Relaxed crystal structures

BaFe2OS2 (Pmmn), relaxed in r2SCAN:
{"group": "Pmmn", "origin": 2, "cell": {"a": 4.007, "b": 9.466, "c": 6.501}, "sites": [["Ba", "2a", 0.25, 0.25, 0.0306], ["Fe", "4e", 0.25, 0.5832, 0.3843], ["O", "2b", 0.25, 0.75, 0.2341], ["S", "4e", 0.25, 0.5346, 0.7315]]}

SrFe2S4 (I4/m), relaxed in r2SCAN:
{"group": "I4/m", "cell": {"a": 7.574, "c": 5.453}, "sites": [["Sr", "2a", 0, 0, 0], ["Fe", "4d", 0, 0.5, 0.25], ["S", "8h", 0.1374, 0.3126, 0.5]]}

BaFe2Se3 (Amm2), relaxed in r2SCAN:
{"group": "Amm2", "cell": {"a": 5.419, "b": 9.162, "c": 12.263}, "sites": [["Ba", "2a", 0, 0, 0], ["Ba", "2b", 0.5, 0, 0.3851], ["Fe", "8f", 0.235, 0.1437, 0.6905], ["Se", "2a", 0, 0, 0.5533], ["Se", "2b", 0.5, 0, 0.8105], ["Se", "4d", 0, 0.2098, 0.3149], ["Se", "4e", 0.5, 0.2114, 0.0741]]}

SrFe2S3 (Pm), relaxed in r2SCAN:
{"group": "Pm", "cell": {"a": 7.573, "b": 5.151, "c": 7.065, "beta": 108.37}, "sites": [["Sr", "1a", 0.269, 0, 0.672], ["Sr", "1b", 0.5634, 0.5, 0.3205], ["Fe", "2c", 0.0852, 0.2612, 0.1141], ["Fe", "2c", 0.7564, 0.26, 0.8623], ["S", "1a", 0.8473, 0, 0.143], ["S", "1b", 0.0062, 0.5, 0.8068], ["S", "1a", 0.3241, 0, 0.1052], ["S", "1a", 0.6462, 0, 0.586], ["S", "1b", 0.1919, 0.5, 0.4011], ["S", "1b", 0.5125, 0.5, 0.8854]]}

BaFe2Se2S2 (C2/m), relaxed in r2SCAN:
{"group": "I2/m", "cell": {"a": 8.257, "b": 5.487, "c": 7.653, "beta": 92.81}, "sites": [["Ba", "2a", 0, 0, 0], ["Fe", "4h", 0, 0.245, 0.5], ["S", "4i", 0.8174, 0, 0.3718], ["Se", "4i", 0.6192, 0, 0.7931]]}

BaFe2TeSe2 (Pm), relaxed in r2SCAN:
{"group": "Pm", "cell": {"a": 7.613, "b": 5.505, "c": 8.366, "beta": 111.61}, "sites": [["Ba", "1a", 0, 0, 0], ["Ba", "1b", 0.3299, 0.5, 0.6954], ["Fe", "2c", 0.5406, 0.2318, 0.1867], ["Fe", "2c", 0.7713, 0.2323, 0.511], ["Te", "1a", 0.4348, 0, 0.4228], ["Te", "1b", 0.8501, 0.5, 0.2818], ["Se", "1a", 0.0577, 0, 0.6325], ["Se", "1a", 0.5534, 0, 0.9472], ["Se", "1b", 0.2707, 0.5, 0.0658], ["Se", "1b", 0.7722, 0.5, 0.7408]]}

BaFe2Te2Se (Amm2), relaxed in r2SCAN:
{"group": "Amm2", "cell": {"a": 5.527, "b": 9.863, "c": 13.007}, "sites": [["Ba", "2a", 0, 0, 0.995], ["Ba", "2b", 0.5, 0, 0.4028], ["Fe", "8f", 0.2311, 0.1338, 0.6947], ["Se", "2a", 0, 0, 0.5649], ["Se", "2b", 0.5, 0, 0.8046], ["Te", "4d", 0, 0.2143, 0.325], ["Te", "4e", 0.5, 0.2138, 0.0741]]}

BaFe2SeS3 (Cm), relaxed in r2SCAN:
{"group": "Im", "cell": {"a": 7.983, "b": 5.419, "c": 7.724, "beta": 91.3}, "sites": [["Ba", "2a", 0, 0, 0], ["Fe", "4b", -0.0096, 0.2475, 0.4989], ["S", "2a", 0.8025, 0, 0.3733], ["S", "2a", 0.1795, 0, 0.6211], ["S", "2a", 0.377, 0, 0.1897], ["Se", "2a", 0.6171, 0, 0.7897]]}
